Relaxed structures from a DFT study of these cases:
- As in place of one Co atom in the top plane of the Co/Si-terminated CoSi2(110) surface
- As in place of one Co atom 1.9 Å below the Co/Si-terminated CoSi2(110) surface
- As in place of one Co atom 3.8 Å below the Co/Si-terminated CoSi2(110) surface

They can include metastable forms, forms that only their symmetry keeps from distorting, and reference structures, such as a clean host or a free molecule. Many lattices were held, and may come from another functional. Learned potentials proposed many of the starting structures, and made any amorphous part.

A slab (1 As, 23 Co and 48 Si atoms), relaxed in rev-vdW-DF2 with the first 24 atoms held:
72
Lattice="9.2596 0 0 -3.0865 8.73 0 0 0 23" pbc="T T F"
Si 0.772 1.091 5.5
Co 3.086 1.091 5.5
Si 5.401 1.091 5.5
Co 0 3.274 5.5
Si 2.315 3.274 5.5
Si 6.945 3.274 5.5
Si -0.772 5.456 5.5
Si 3.858 5.456 5.5
Co 6.173 5.456 5.5
Si 0.772 7.639 5.5
Co 3.086 7.639 5.5
Si 5.402 7.639 5.5
Co 0 0 7.39
Si 2.315 0 7.39
Si 6.945 0 7.39
Si -0.772 2.183 7.39
Si 3.858 2.183 7.39
Co 6.173 2.183 7.39
Si 0.772 4.365 7.39
Co 3.087 4.365 7.39
Si 5.401 4.365 7.39
Si -2.315 6.548 7.39
Co 0 6.548 7.39
Si 2.315 6.548 7.39
Si 0.764 1.08 9.307
Co 3.086 1.088 9.273
Si 5.396 1.097 9.289
Co -0.003 3.271 9.273
Si 2.313 3.27 9.291
Si 6.937 3.277 9.289
Si -0.764 5.453 9.289
Si 3.861 5.46 9.291
Co 6.176 5.459 9.273
Si 0.777 7.633 9.289
Co 3.088 7.642 9.273
Si 5.409 7.649 9.307
Co 0 0 11.239
Si 6.931 0.007 11.158
Si 3.835 2.169 11.19
Co 6.156 2.194 11.183
Si 8.477 2.193 11.158
Si 0.768 4.338 11.19
Co 3.087 4.364 11.185
Si 5.407 4.391 11.189
Si -2.303 6.536 11.158
Co 0.018 6.535 11.183
Si 2.339 6.56 11.189
Si -0.757 8.723 11.158
Si 0.766 1.081 13.101
Co 3.042 1.05 13.062
Si 5.386 1.129 13.092
Co -0.02 3.216 13.062
Si 2.32 3.277 13.111
Si 6.904 3.276 13.092
Si -0.727 5.452 13.092
Si 3.856 5.45 13.111
Co 6.197 5.511 13.061
Si 0.791 7.598 13.092
Si 5.409 7.647 13.1
Co 3.134 7.677 13.061
Si 3.801 2.162 14.984
Co 6.118 2.222 14.988
Si 0.775 4.302 14.984
Co 3.089 4.364 14.971
Si 5.403 4.426 14.984
Co 0.059 6.505 14.988
Si 2.376 6.566 14.984
Si 6.63 0.002 15.079
Si 8.381 2.479 15.079
Si -2.204 6.249 15.079
Si -0.452 8.725 15.079
As 6.173 8.725 15.426

A slab (1 As, 23 Co and 48 Si atoms), relaxed in rev-vdW-DF2 with the first 24 atoms held:
72
Lattice="9.2596 0 0 -3.0865 8.73 0 0 0 23" pbc="T T F"
Si 0.772 1.091 5.5
Co 3.086 1.091 5.5
Si 5.401 1.091 5.5
Co 0 3.274 5.5
Si 2.315 3.274 5.5
Si 6.945 3.274 5.5
Si -0.772 5.456 5.5
Si 3.858 5.456 5.5
Co 6.173 5.456 5.5
Si 0.772 7.639 5.5
Co 3.086 7.639 5.5
Si 5.402 7.639 5.5
Co 0 0 7.39
Si 2.315 0 7.39
Si 6.945 0 7.39
Si -0.772 2.183 7.39
Si 3.858 2.183 7.39
Co 6.173 2.183 7.39
Si 0.772 4.365 7.39
Co 3.087 4.365 7.39
Si 5.401 4.365 7.39
Si -2.315 6.548 7.39
Co 0 6.548 7.39
Si 2.315 6.548 7.39
Si 0.769 1.077 9.305
Co 3.087 1.091 9.277
Si 5.404 1.106 9.305
Si 6.953 3.249 9.283
Co 0.003 3.272 9.281
Si 2.328 3.281 9.305
Si -0.746 5.456 9.284
Si 3.832 5.456 9.283
Co 6.173 5.456 9.313
Si 0.758 7.631 9.306
Co 3.084 7.641 9.281
Si 5.393 7.664 9.283
Si 5.355 4.3 11.067
Si -2.269 6.613 11.068
Si 2.334 0.027 11.188
Si 6.915 0.001 11.17
Si -0.742 2.183 11.171
Si 3.839 2.155 11.188
Co 6.176 2.205 11.236
Si 0.781 4.337 11.171
Co 3.106 4.375 11.236
Co -0.02 6.537 11.236
Si 2.305 6.575 11.171
Co 6.17 8.709 11.236
Co 3.087 1.091 13.061
Co 0.003 3.272 13.059
Co 3.084 7.641 13.058
Si 0.789 1.091 13.17
Si 5.385 1.091 13.171
Si 7.02 3.04 13.175
Si 2.321 3.258 13.17
Si 3.613 5.449 13.174
Si -0.525 5.463 13.176
Si 0.767 7.654 13.171
Si 5.326 7.873 13.174
As 6.173 5.457 13.284
Co 9.236 0.008 15.042
Si 2.359 0.062 15.046
Si 3.814 2.12 15.046
Co 6.198 2.173 15.043
Co 3.07 4.385 15.042
Co 0.019 6.527 15.043
Si -0.695 2.253 15.092
Si 0.731 4.269 15.092
Si 2.358 6.643 15.091
Si 3.783 8.659 15.091
Si 5.33 4.263 15.417
Si -2.241 6.649 15.416

A slab (1 As, 23 Co and 48 Si atoms), relaxed in rev-vdW-DF2 with the first 24 atoms held:
72
Lattice="9.2596 0 0 -3.0865 8.73 0 0 0 23" pbc="T T F"
Si 0.772 1.091 5.5
Co 3.086 1.091 5.5
Si 5.401 1.091 5.5
Co 0 3.274 5.5
Si 2.315 3.274 5.5
Si 6.945 3.274 5.5
Si -0.772 5.456 5.5
Si 3.858 5.456 5.5
Co 6.173 5.456 5.5
Si 0.772 7.639 5.5
Co 3.086 7.639 5.5
Si 5.402 7.639 5.5
Co 0 0 7.39
Si 2.315 0 7.39
Si 6.945 0 7.39
Si -0.772 2.183 7.39
Si 3.858 2.183 7.39
Co 6.173 2.183 7.39
Si 0.772 4.365 7.39
Co 3.087 4.365 7.39
Si 5.401 4.365 7.39
Si -2.315 6.548 7.39
Co 0 6.548 7.39
Si 2.315 6.548 7.39
Si 0.772 1.071 9.294
Co 3.089 1.094 9.276
Si 5.41 1.116 9.307
Co 0.018 3.262 9.29
Si 2.336 3.29 9.307
Si 6.948 3.266 9.282
Si -0.771 5.449 9.266
Si 3.85 5.456 9.282
Co 6.172 5.455 9.302
Si 0.753 7.632 9.294
Si 5.394 7.637 9.266
Co 3.069 7.651 9.29
Si 3.856 2.18 11.145
Si -0.778 8.721 11.142
Si 6.924 0.027 11.17
Si -0.752 2.152 11.164
Co 6.177 2.236 11.219
Si 0.805 4.354 11.169
Co 3.136 4.387 11.219
Si 5.433 4.41 11.214
Co -0.046 6.522 11.181
Si 6.909 6.497 11.248
Si 2.28 6.556 11.165
Co 6.165 8.678 11.181
Co 3.082 1.085 12.989
Co -0.032 3.298 13.043
Co 3.12 7.616 13.045
Si 0.762 1.097 13.073
Si 5.401 1.082 13.098
Si 6.944 3.248 13.106
Si 2.307 3.27 13.098
Si 3.834 5.446 13.107
Si -0.793 5.462 13.078
Si 0.78 7.631 13.074
Si 5.414 7.62 13.078
Si 8.493 2.154 14.937
As 5.565 4.596 14.866
Co -0.01 6.521 14.905
Si 2.286 6.541 14.937
Si -2.285 6.591 14.873
Co 6.152 8.713 14.905
Si 2.318 0.004 14.955
Si 6.91 0.033 14.953
Si 3.717 1.982 14.954
Co 6.137 2.193 14.992
Si 0.812 4.341 14.954
Co 3.107 4.333 14.993
Si 4.62 3.259 16.69

A slab (1 As, 23 Co and 48 Si atoms), relaxed in rev-vdW-DF2 with the first 24 atoms held:
72
Lattice="9.2596 0 0 -3.0865 8.73 0 0 0 23" pbc="T T F"
Si 0.772 1.091 5.5
Co 3.086 1.091 5.5
Si 5.401 1.091 5.5
Co 0 3.274 5.5
Si 2.315 3.274 5.5
Si 6.945 3.274 5.5
Si -0.772 5.456 5.5
Si 3.858 5.456 5.5
Co 6.173 5.456 5.5
Si 0.772 7.639 5.5
Co 3.086 7.639 5.5
Si 5.402 7.639 5.5
Co 0 0 7.39
Si 2.315 0 7.39
Si 6.945 0 7.39
Si -0.772 2.183 7.39
Si 3.858 2.183 7.39
Co 6.173 2.183 7.39
Si 0.772 4.365 7.39
Co 3.087 4.365 7.39
Si 5.401 4.365 7.39
Si -2.315 6.548 7.39
Co 0 6.548 7.39
Si 2.315 6.548 7.39
Si 0.823 1.165 9.16
Si 5.35 7.565 9.16
Co 3.079 1.088 9.297
Si 5.393 1.124 9.294
Co -0.001 3.266 9.297
Si 2.332 3.298 9.309
Si 6.911 3.27 9.295
Si 3.841 5.432 9.309
Si -0.737 5.459 9.295
Co 6.174 5.464 9.297
Si 0.78 7.606 9.295
Co 3.095 7.642 9.297
Si 2.541 0.006 11.212
Si 3.855 2.189 11.23
Co 6.17 2.184 11.24
Si -0.842 2.396 11.212
Si 0.78 4.365 11.23
Co 3.087 4.365 11.213
Si 5.394 4.365 11.23
Si 7.015 6.333 11.212
Co 0.004 6.546 11.24
Si 2.318 6.541 11.23
Si 3.633 8.724 11.213
As 0 0 11.32
Co 3.066 1.079 13.09
Co -0.004 3.25 13.09
Co 6.177 5.48 13.09
Co 3.107 7.651 13.09
Si 5.396 1.118 13.222
Si 2.335 3.301 13.17
Si 6.918 3.27 13.22
Si 3.838 5.429 13.17
Si -0.744 5.459 13.22
Si 0.777 7.611 13.222
Si 0.834 1.178 13.511
Si 5.339 7.552 13.511
Co 3.086 4.365 15.032
Si 2.414 0.035 15.149
Si 3.812 2.138 15.072
Co 6.156 2.196 15.068
Si -0.773 2.286 15.145
Si 0.747 4.308 15.07
Si 5.426 4.421 15.069
Si 6.945 6.444 15.145
Co 0.017 6.534 15.068
Si 2.361 6.592 15.073
Si 3.759 8.694 15.148
Co 0 0 15.174
